Relaxed structures from a DFT study of the etch step *Rh + *F → RhF(g) (the Rh is an adatom, and takes F from the terrace) on Rh(111) with 1.0 F per nm² on its terrace

They can include metastable forms and reference structures, such as a clean host or a free molecule. Learned potentials proposed many of the starting structures, and made any amorphous part.

A slab (1 F and 65 Rh atoms), relaxed in r2SCAN+rVV10 with the first 32 atoms held:
66
Lattice="10.7142 0 0 -5.3571 9.2788 0 0 0 20" pbc="T T F"
Rh 0 1.546 6
Rh 2.679 1.546 6
Rh 5.357 1.546 6
Rh 8.036 1.546 6
Rh -1.339 3.866 6
Rh 1.339 3.866 6
Rh 4.018 3.866 6
Rh 6.696 3.866 6
Rh -2.679 6.186 6
Rh 0 6.186 6
Rh 2.679 6.186 6
Rh 5.357 6.186 6
Rh -4.018 8.506 6
Rh -1.339 8.506 6
Rh 1.339 8.506 6
Rh 4.018 8.506 6
Rh 1.339 0.773 8.187
Rh 4.018 0.773 8.187
Rh 6.696 0.773 8.187
Rh 9.375 0.773 8.187
Rh 0 3.093 8.187
Rh 2.679 3.093 8.187
Rh 5.357 3.093 8.187
Rh 8.036 3.093 8.187
Rh -1.339 5.413 8.187
Rh 1.339 5.413 8.187
Rh 4.018 5.413 8.187
Rh 6.696 5.413 8.187
Rh -2.679 7.732 8.187
Rh 0 7.732 8.187
Rh 2.679 7.732 8.187
Rh 5.357 7.732 8.187
Rh -0.002 0.002 10.33
Rh 5.357 0.001 10.325
Rh -1.339 2.32 10.324
Rh 1.343 2.326 10.338
Rh 4.014 2.327 10.342
Rh 6.694 2.32 10.328
Rh 2.68 4.64 10.325
Rh 5.349 4.64 10.343
Rh 8.034 4.639 10.333
Rh -1.335 6.956 10.323
Rh 1.343 6.952 10.335
Rh 4.015 6.952 10.342
Rh 6.691 6.955 10.331
Rh 0.007 4.664 10.377
Rh -2.656 9.273 10.374
Rh 2.656 9.265 10.368
Rh -0.006 1.538 12.489
Rh 2.671 1.547 12.506
Rh 5.364 1.565 12.486
Rh 8.043 1.554 12.491
Rh 1.282 3.824 12.524
Rh 4.077 3.834 12.521
Rh -1.353 3.855 12.493
Rh 6.706 3.866 12.493
Rh -2.705 6.175 12.482
Rh -0.009 6.157 12.513
Rh 2.697 6.225 12.512
Rh 5.363 6.192 12.504
Rh -4.027 8.505 12.49
Rh -1.37 8.518 12.507
Rh 1.364 8.53 12.508
Rh 4.032 8.512 12.494
F -0.025 7.75 14.09
Rh 2.686 4.617 14.376

A slab (1 F and 65 Rh atoms, net moment 0.7 μB), relaxed in r2SCAN+rVV10 with the first 32 atoms held:
66
Lattice="10.7142 0 0 -5.3571 9.2788 0 0 0 20" pbc="T T F"
Rh 0 1.546 6
Rh 2.679 1.546 6
Rh 5.357 1.546 6
Rh 8.036 1.546 6
Rh -1.339 3.866 6
Rh 1.339 3.866 6
Rh 4.018 3.866 6
Rh 6.696 3.866 6
Rh -2.679 6.186 6
Rh 0 6.186 6
Rh 2.679 6.186 6
Rh 5.357 6.186 6
Rh -4.018 8.506 6
Rh -1.339 8.506 6
Rh 1.339 8.506 6
Rh 4.018 8.506 6
Rh 1.339 0.773 8.187
Rh 4.018 0.773 8.187
Rh 6.696 0.773 8.187
Rh 9.375 0.773 8.187
Rh 0 3.093 8.187
Rh 2.679 3.093 8.187
Rh 5.357 3.093 8.187
Rh 8.036 3.093 8.187
Rh -1.339 5.413 8.187
Rh 1.339 5.413 8.187
Rh 4.018 5.413 8.187
Rh 6.696 5.413 8.187
Rh -2.679 7.732 8.187
Rh 0 7.732 8.187
Rh 2.679 7.732 8.187
Rh 5.357 7.732 8.187
Rh -0.001 0.001 10.336
Rh 5.357 0.002 10.332
Rh -1.339 2.32 10.331
Rh 1.343 2.325 10.34
Rh 4.014 2.326 10.346
Rh 6.694 2.321 10.337
Rh 2.68 4.64 10.342
Rh 5.35 4.641 10.346
Rh 8.034 4.639 10.341
Rh -1.336 6.956 10.331
Rh 1.344 6.952 10.337
Rh 4.016 6.952 10.346
Rh 6.69 6.955 10.342
Rh 0.008 4.664 10.38
Rh -2.657 9.274 10.38
Rh 2.658 9.266 10.373
Rh -0.005 1.538 12.498
Rh 2.671 1.548 12.511
Rh 5.364 1.562 12.496
Rh 8.043 1.554 12.499
Rh 1.273 3.82 12.532
Rh 4.086 3.829 12.53
Rh -1.353 3.854 12.502
Rh 6.707 3.866 12.504
Rh -2.702 6.174 12.493
Rh -0.011 6.158 12.517
Rh 2.697 6.24 12.522
Rh 5.364 6.192 12.512
Rh -4.028 8.507 12.5
Rh -1.369 8.52 12.512
Rh 1.362 8.53 12.513
Rh 4.033 8.514 12.502
F -0.022 7.753 14.099
Rh 2.687 4.624 14.382

A slab (1 F and 65 Rh atoms), relaxed in r2SCAN+rVV10 with the first 32 atoms held:
66
Lattice="10.7142 0 0 -5.3571 9.2788 0 0 0 20" pbc="T T F"
Rh 0 1.546 6
Rh 2.679 1.546 6
Rh 5.357 1.546 6
Rh 8.036 1.546 6
Rh -1.339 3.866 6
Rh 1.339 3.866 6
Rh 4.018 3.866 6
Rh 6.696 3.866 6
Rh -2.679 6.186 6
Rh 0 6.186 6
Rh 2.679 6.186 6
Rh 5.357 6.186 6
Rh -4.018 8.506 6
Rh -1.339 8.506 6
Rh 1.339 8.506 6
Rh 4.018 8.506 6
Rh 1.339 0.773 8.187
Rh 4.018 0.773 8.187
Rh 6.696 0.773 8.187
Rh 9.375 0.773 8.187
Rh 0 3.093 8.187
Rh 2.679 3.093 8.187
Rh 5.357 3.093 8.187
Rh 8.036 3.093 8.187
Rh -1.339 5.413 8.187
Rh 1.339 5.413 8.187
Rh 4.018 5.413 8.187
Rh 6.696 5.413 8.187
Rh -2.679 7.732 8.187
Rh 0 7.732 8.187
Rh 2.679 7.732 8.187
Rh 5.357 7.732 8.187
Rh -0.001 0 10.335
Rh 2.678 0.009 10.333
Rh 8.036 0.001 10.329
Rh -1.34 2.319 10.329
Rh 1.343 2.326 10.34
Rh 4.017 2.327 10.347
Rh 6.696 2.32 10.319
Rh 0.001 4.643 10.337
Rh 2.682 4.638 10.317
Rh 5.351 4.636 10.347
Rh -1.338 6.958 10.333
Rh 1.336 6.956 10.337
Rh 4.015 6.952 10.34
Rh 6.688 6.955 10.333
Rh 5.355 0.027 10.375
Rh 8.011 4.628 10.375
Rh 0.005 1.539 12.492
Rh 2.665 1.533 12.502
Rh 5.379 1.534 12.531
Rh 8.071 1.526 12.477
Rh 1.278 3.836 12.516
Rh -1.335 3.873 12.492
Rh 4.001 3.876 12.486
Rh 6.718 3.853 12.532
Rh -2.682 6.193 12.493
Rh -0.009 6.191 12.504
Rh 5.362 6.205 12.502
Rh 2.674 6.254 12.516
Rh -4.012 8.502 12.491
Rh -1.347 8.505 12.493
Rh 1.335 8.498 12.492
Rh 4.027 8.505 12.492
F 5.97 2.74 14.201
Rh 2.634 4.665 14.388

A slab (1 F and 65 Rh atoms, net moment 0.6 μB), relaxed in r2SCAN+rVV10 with the first 32 atoms held:
66
Lattice="10.7142 0 0 -5.3571 9.2788 0 0 0 20" pbc="T T F"
Rh 0 1.546 6
Rh 2.679 1.546 6
Rh 5.357 1.546 6
Rh 8.036 1.546 6
Rh -1.339 3.866 6
Rh 1.339 3.866 6
Rh 4.018 3.866 6
Rh 6.696 3.866 6
Rh -2.679 6.186 6
Rh 0 6.186 6
Rh 2.679 6.186 6
Rh 5.357 6.186 6
Rh -4.018 8.506 6
Rh -1.339 8.506 6
Rh 1.339 8.506 6
Rh 4.018 8.506 6
Rh 1.339 0.773 8.187
Rh 4.018 0.773 8.187
Rh 6.696 0.773 8.187
Rh 9.375 0.773 8.187
Rh 0 3.093 8.187
Rh 2.679 3.093 8.187
Rh 5.357 3.093 8.187
Rh 8.036 3.093 8.187
Rh -1.339 5.413 8.187
Rh 1.339 5.413 8.187
Rh 4.018 5.413 8.187
Rh 6.696 5.413 8.187
Rh -2.679 7.732 8.187
Rh 0 7.732 8.187
Rh 2.679 7.732 8.187
Rh 5.357 7.732 8.187
Rh -0.001 0.001 10.342
Rh 2.677 0.009 10.343
Rh 8.035 0 10.337
Rh -1.339 2.32 10.337
Rh 1.344 2.325 10.345
Rh 4.016 2.325 10.349
Rh 6.695 2.32 10.324
Rh 0.001 4.643 10.34
Rh 2.683 4.637 10.336
Rh 5.351 4.638 10.349
Rh -1.338 6.958 10.343
Rh 1.336 6.956 10.341
Rh 4.016 6.953 10.345
Rh 6.688 6.956 10.343
Rh 5.354 0.026 10.38
Rh 8.012 4.628 10.38
Rh 0.003 1.537 12.502
Rh 2.666 1.532 12.51
Rh 5.38 1.533 12.536
Rh 8.067 1.528 12.484
Rh 1.27 3.83 12.523
Rh -1.337 3.872 12.501
Rh 4.017 3.867 12.496
Rh 6.719 3.852 12.536
Rh -2.681 6.191 12.502
Rh -0.008 6.19 12.51
Rh 5.363 6.204 12.51
Rh 2.675 6.264 12.523
Rh -4.014 8.503 12.502
Rh -1.346 8.505 12.502
Rh 1.334 8.5 12.501
Rh 4.027 8.508 12.502
F 5.952 2.75 14.208
Rh 2.63 4.667 14.395

A slab (1 F and 65 Rh atoms), relaxed in r2SCAN+rVV10 with the first 32 atoms held:
66
Lattice="10.7142 0 0 -5.3571 9.2788 0 0 0 20" pbc="T T F"
Rh 0 1.546 6
Rh 2.679 1.546 6
Rh 5.357 1.546 6
Rh 8.036 1.546 6
Rh -1.339 3.866 6
Rh 1.339 3.866 6
Rh 4.018 3.866 6
Rh 6.696 3.866 6
Rh -2.679 6.186 6
Rh 0 6.186 6
Rh 2.679 6.186 6
Rh 5.357 6.186 6
Rh -4.018 8.506 6
Rh -1.339 8.506 6
Rh 1.339 8.506 6
Rh 4.018 8.506 6
Rh 1.339 0.773 8.187
Rh 4.018 0.773 8.187
Rh 6.696 0.773 8.187
Rh 9.375 0.773 8.187
Rh 0 3.093 8.187
Rh 2.679 3.093 8.187
Rh 5.357 3.093 8.187
Rh 8.036 3.093 8.187
Rh -1.339 5.413 8.187
Rh 1.339 5.413 8.187
Rh 4.018 5.413 8.187
Rh 6.696 5.413 8.187
Rh -2.679 7.732 8.187
Rh 0 7.732 8.187
Rh 2.679 7.732 8.187
Rh 5.357 7.732 8.187
Rh 5.358 0.005 10.335
Rh 8.034 0.001 10.331
Rh -1.336 2.319 10.334
Rh 1.343 2.322 10.325
Rh 4.014 2.322 10.332
Rh 6.692 2.319 10.338
Rh -2.678 4.636 10.332
Rh 0.007 4.64 10.348
Rh 2.679 4.639 10.335
Rh 5.351 4.635 10.342
Rh 1.341 6.958 10.322
Rh 6.695 6.954 10.331
Rh -2.678 9.274 10.331
Rh 5.355 9.276 10.329
Rh -1.318 6.944 10.37
Rh 3.995 6.944 10.373
Rh -0.01 1.535 12.502
Rh 2.676 1.507 12.527
Rh 5.359 1.552 12.507
Rh 8.039 1.558 12.49
Rh 1.32 3.826 12.508
Rh -1.347 3.859 12.49
Rh 4.044 3.877 12.544
Rh 6.693 3.872 12.493
Rh -2.681 6.183 12.49
Rh 0.004 6.205 12.532
Rh 2.672 6.226 12.54
Rh 5.357 6.181 12.493
Rh -4.015 8.505 12.487
Rh -1.355 8.517 12.487
Rh 1.338 8.549 12.476
Rh 4.031 8.518 12.488
F 1.317 6.204 14.218
Rh 2.676 3.079 14.427

A slab (1 F and 65 Rh atoms, net moment 0.1 μB), relaxed in r2SCAN+rVV10 with the first 32 atoms held:
66
Lattice="10.7142 0 0 -5.3571 9.2788 0 0 0 20" pbc="T T F"
Rh 0 1.546 6
Rh 2.679 1.546 6
Rh 5.357 1.546 6
Rh 8.036 1.546 6
Rh -1.339 3.866 6
Rh 1.339 3.866 6
Rh 4.018 3.866 6
Rh 6.696 3.866 6
Rh -2.679 6.186 6
Rh 0 6.186 6
Rh 2.679 6.186 6
Rh 5.357 6.186 6
Rh -4.018 8.506 6
Rh -1.339 8.506 6
Rh 1.339 8.506 6
Rh 4.018 8.506 6
Rh 1.339 0.773 8.187
Rh 4.018 0.773 8.187
Rh 6.696 0.773 8.187
Rh 9.375 0.773 8.187
Rh 0 3.093 8.187
Rh 2.679 3.093 8.187
Rh 5.357 3.093 8.187
Rh 8.036 3.093 8.187
Rh -1.339 5.413 8.187
Rh 1.339 5.413 8.187
Rh 4.018 5.413 8.187
Rh 6.696 5.413 8.187
Rh -2.679 7.732 8.187
Rh 0 7.732 8.187
Rh 2.679 7.732 8.187
Rh 5.357 7.732 8.187
Rh 5.357 0.006 10.344
Rh 8.034 0.001 10.339
Rh -1.337 2.319 10.343
Rh 1.343 2.322 10.333
Rh 4.015 2.322 10.338
Rh 6.692 2.319 10.345
Rh 2.68 4.639 10.342
Rh 5.35 4.634 10.347
Rh 8.037 4.635 10.34
Rh 1.342 6.959 10.328
Rh 6.695 6.954 10.339
Rh -2.677 9.276 10.337
Rh 5.356 9.276 10.336
Rh 0.008 4.64 10.352
Rh -1.318 6.944 10.374
Rh 3.996 6.944 10.378
Rh -0.008 1.534 12.51
Rh 2.672 1.494 12.537
Rh 5.356 1.553 12.515
Rh 8.037 1.556 12.5
Rh 1.305 3.831 12.514
Rh -1.346 3.861 12.498
Rh 6.696 3.873 12.502
Rh -2.68 6.182 12.498
Rh 0.004 6.205 12.536
Rh 2.672 6.224 12.542
Rh 5.361 6.183 12.5
Rh -4.015 8.503 12.495
Rh -1.355 8.514 12.494
Rh 1.339 8.546 12.485
Rh 4.031 8.518 12.496
Rh 4.06 3.886 12.554
F 1.316 6.193 14.225
Rh 2.691 3.088 14.427

A slab (1 F and 65 Rh atoms, net moment 0.7 μB), relaxed in r2SCAN+rVV10 with the first 32 atoms held:
66
Lattice="10.7142 0 0 -5.3571 9.2788 0 0 0 22.5" pbc="T T F"
Rh 0 1.546 6
Rh 2.679 1.546 6
Rh 5.357 1.546 6
Rh 8.036 1.546 6
Rh -1.339 3.866 6
Rh 1.339 3.866 6
Rh 4.018 3.866 6
Rh 6.696 3.866 6
Rh -2.679 6.186 6
Rh 0 6.186 6
Rh 2.679 6.186 6
Rh 5.357 6.186 6
Rh -4.018 8.506 6
Rh -1.339 8.506 6
Rh 1.339 8.506 6
Rh 4.018 8.506 6
Rh 1.339 0.773 8.187
Rh 4.018 0.773 8.187
Rh 6.696 0.773 8.187
Rh 9.375 0.773 8.187
Rh 0 3.093 8.187
Rh 2.679 3.093 8.187
Rh 5.357 3.093 8.187
Rh 8.036 3.093 8.187
Rh -1.339 5.413 8.187
Rh 1.339 5.413 8.187
Rh 4.018 5.413 8.187
Rh 6.696 5.413 8.187
Rh -2.679 7.732 8.187
Rh 0 7.732 8.187
Rh 2.679 7.732 8.187
Rh 5.357 7.732 8.187
Rh -0.001 0.001 10.336
Rh 5.357 0.002 10.332
Rh -1.339 2.32 10.331
Rh 1.343 2.325 10.34
Rh 4.014 2.326 10.346
Rh 6.694 2.321 10.337
Rh 2.68 4.64 10.342
Rh 5.35 4.641 10.347
Rh 8.034 4.639 10.341
Rh -1.336 6.956 10.331
Rh 1.344 6.952 10.337
Rh 4.016 6.952 10.346
Rh 6.69 6.955 10.342
Rh 0.008 4.664 10.38
Rh -2.657 9.274 10.38
Rh 2.658 9.266 10.373
Rh -0.006 1.538 12.498
Rh 2.671 1.548 12.511
Rh 5.363 1.562 12.496
Rh 8.043 1.554 12.499
Rh 1.273 3.819 12.533
Rh 4.086 3.829 12.53
Rh -1.353 3.854 12.502
Rh 6.707 3.866 12.504
Rh -2.702 6.174 12.493
Rh -0.011 6.158 12.516
Rh 2.697 6.24 12.522
Rh 5.364 6.192 12.513
Rh -4.028 8.507 12.5
Rh -1.369 8.52 12.512
Rh 1.362 8.53 12.514
Rh 4.032 8.514 12.502
F -0.021 7.754 14.099
Rh 2.687 4.624 14.382

A molecule (1 F and 1 Rh atoms, net moment 2 μB), relaxed in r2SCAN+rVV10:
2
pbc="F F F"
Rh 0.767 -0.516 -0.237
F -0.767 0.516 0.237

A slab (1 F and 65 Rh atoms, net moment 0.8 μB), relaxed in r2SCAN+rVV10 with the first 32 atoms held:
66
Lattice="10.7142 0 0 -5.3571 9.2788 0 0 0 22.5" pbc="T T F"
Rh 0 1.546 6
Rh 2.679 1.546 6
Rh 5.357 1.546 6
Rh 8.036 1.546 6
Rh -1.339 3.866 6
Rh 1.339 3.866 6
Rh 4.018 3.866 6
Rh 6.696 3.866 6
Rh -2.679 6.186 6
Rh 0 6.186 6
Rh 2.679 6.186 6
Rh 5.357 6.186 6
Rh -4.018 8.506 6
Rh -1.339 8.506 6
Rh 1.339 8.506 6
Rh 4.018 8.506 6
Rh 1.339 0.773 8.187
Rh 4.018 0.773 8.187
Rh 6.696 0.773 8.187
Rh 9.375 0.773 8.187
Rh 0 3.093 8.187
Rh 2.679 3.093 8.187
Rh 5.357 3.093 8.187
Rh 8.036 3.093 8.187
Rh -1.339 5.413 8.187
Rh 1.339 5.413 8.187
Rh 4.018 5.413 8.187
Rh 6.696 5.413 8.187
Rh -2.679 7.732 8.187
Rh 0 7.732 8.187
Rh 2.679 7.732 8.187
Rh 5.357 7.732 8.187
Rh -0.002 0.002 10.343
Rh 2.678 0.008 10.343
Rh 5.358 0.001 10.343
Rh 8.035 0 10.338
Rh -1.34 2.32 10.338
Rh 6.696 2.32 10.338
Rh 2.679 4.64 10.33
Rh 8.035 4.638 10.343
Rh -1.333 6.955 10.343
Rh 6.689 6.955 10.343
Rh 1.344 2.327 10.35
Rh 4.013 2.327 10.351
Rh 0.009 4.64 10.35
Rh 5.348 4.64 10.351
Rh 1.342 6.951 10.351
Rh 4.014 6.951 10.35
Rh -0.004 1.537 12.501
Rh 2.679 1.531 12.512
Rh 5.361 1.536 12.501
Rh 8.035 1.546 12.5
Rh 1.269 3.826 12.527
Rh 4.088 3.826 12.527
Rh -1.35 3.867 12.502
Rh 6.708 3.867 12.501
Rh -2.678 6.188 12.499
Rh -0.013 6.193 12.512
Rh 5.371 6.194 12.512
Rh 2.679 6.267 12.527
Rh -4.016 8.504 12.499
Rh -1.342 8.504 12.499
Rh 1.332 8.514 12.501
Rh 4.025 8.514 12.501
Rh 2.678 4.639 14.331
F 2.673 4.64 16.191

A slab (1 F and 65 Rh atoms, net moment 0.1 μB), relaxed in r2SCAN+rVV10 with the first 32 atoms held:
66
Lattice="10.7142 0 0 -5.3571 9.2788 0 0 0 22.5" pbc="T T F"
Rh 0 1.546 6
Rh 2.679 1.546 6
Rh 5.357 1.546 6
Rh 8.036 1.546 6
Rh -1.339 3.866 6
Rh 1.339 3.866 6
Rh 4.018 3.866 6
Rh 6.696 3.866 6
Rh -2.679 6.186 6
Rh 0 6.186 6
Rh 2.679 6.186 6
Rh 5.357 6.186 6
Rh -4.018 8.506 6
Rh -1.339 8.506 6
Rh 1.339 8.506 6
Rh 4.018 8.506 6
Rh 1.339 0.773 8.187
Rh 4.018 0.773 8.187
Rh 6.696 0.773 8.187
Rh 9.375 0.773 8.187
Rh 0 3.093 8.187
Rh 2.679 3.093 8.187
Rh 5.357 3.093 8.187
Rh 8.036 3.093 8.187
Rh -1.339 5.413 8.187
Rh 1.339 5.413 8.187
Rh 4.018 5.413 8.187
Rh 6.696 5.413 8.187
Rh -2.679 7.732 8.187
Rh 0 7.732 8.187
Rh 2.679 7.732 8.187
Rh 5.357 7.732 8.187
Rh -0.002 0.001 10.341
Rh 2.68 0.001 10.341
Rh -1.34 2.324 10.344
Rh 1.339 2.325 10.343
Rh 4.018 2.324 10.344
Rh 6.696 2.32 10.341
Rh -2.675 4.637 10.344
Rh 0.002 4.64 10.34
Rh 2.677 4.641 10.34
Rh 5.353 4.637 10.344
Rh -4.018 6.957 10.341
Rh -1.335 6.957 10.343
Rh 1.339 6.957 10.34
Rh 4.014 6.957 10.343
Rh 0.003 9.277 10.344
Rh 2.675 9.277 10.344
Rh 0.004 1.548 12.498
Rh 2.674 1.548 12.497
Rh 5.356 1.546 12.5
Rh 8.037 1.545 12.5
Rh -1.351 3.859 12.511
Rh 4.03 3.859 12.511
Rh 6.697 3.867 12.5
Rh -2.675 6.189 12.498
Rh 5.354 6.189 12.497
Rh -4.018 8.505 12.498
Rh -1.34 8.501 12.497
Rh 1.339 8.519 12.511
Rh 4.019 8.501 12.497
Rh 1.339 3.831 12.558
Rh -0.03 6.203 12.558
Rh 2.709 6.204 12.558
Rh 1.34 5.413 14.426
F 1.339 5.408 16.293

A slab (1 F and 65 Rh atoms, net moment 0.3 μB), relaxed in r2SCAN+rVV10 with the first 32 atoms held:
66
Lattice="10.7142 0 0 -5.3571 9.2788 0 0 0 22.5" pbc="T T F"
Rh 0 1.546 6
Rh 2.679 1.546 6
Rh 5.357 1.546 6
Rh 8.036 1.546 6
Rh -1.339 3.866 6
Rh 1.339 3.866 6
Rh 4.018 3.866 6
Rh 6.696 3.866 6
Rh -2.679 6.186 6
Rh 0 6.186 6
Rh 2.679 6.186 6
Rh 5.357 6.186 6
Rh -4.018 8.506 6
Rh -1.339 8.506 6
Rh 1.339 8.506 6
Rh 4.018 8.506 6
Rh 1.339 0.773 8.187
Rh 4.018 0.773 8.187
Rh 6.696 0.773 8.187
Rh 9.375 0.773 8.187
Rh 0 3.093 8.187
Rh 2.679 3.093 8.187
Rh 5.357 3.093 8.187
Rh 8.036 3.093 8.187
Rh -1.339 5.413 8.187
Rh 1.339 5.413 8.187
Rh 4.018 5.413 8.187
Rh 6.696 5.413 8.187
Rh -2.679 7.732 8.187
Rh 0 7.732 8.187
Rh 2.679 7.732 8.187
Rh 5.357 7.732 8.187
Rh 0.001 0 10.335
Rh 5.357 0.002 10.345
Rh 8.032 0.001 10.337
Rh 1.347 2.318 10.337
Rh 4.013 2.326 10.349
Rh 6.691 2.323 10.341
Rh 9.372 2.322 10.338
Rh 2.685 4.636 10.332
Rh 5.35 4.64 10.349
Rh 8.034 4.639 10.345
Rh -4.014 6.954 10.341
Rh 4.023 6.953 10.337
Rh -2.672 9.278 10.341
Rh 0.004 4.643 10.351
Rh -1.313 6.944 10.382
Rh 1.338 6.953 10.351
Rh -0.006 1.531 12.495
Rh 2.676 1.533 12.508
Rh 8.029 1.549 12.499
Rh 5.346 1.56 12.507
Rh 1.272 3.797 12.474
Rh -1.366 3.856 12.499
Rh 6.679 3.869 12.507
Rh -2.687 6.186 12.503
Rh 5.368 6.195 12.508
Rh 2.705 6.279 12.475
Rh -4.019 8.506 12.499
Rh -1.344 8.512 12.503
Rh 1.335 8.534 12.498
Rh 4.028 8.519 12.495
Rh 4.035 3.857 12.591
Rh -0.003 6.187 12.599
Rh 2.377 4.813 14.356
F 0.555 5.864 14.645
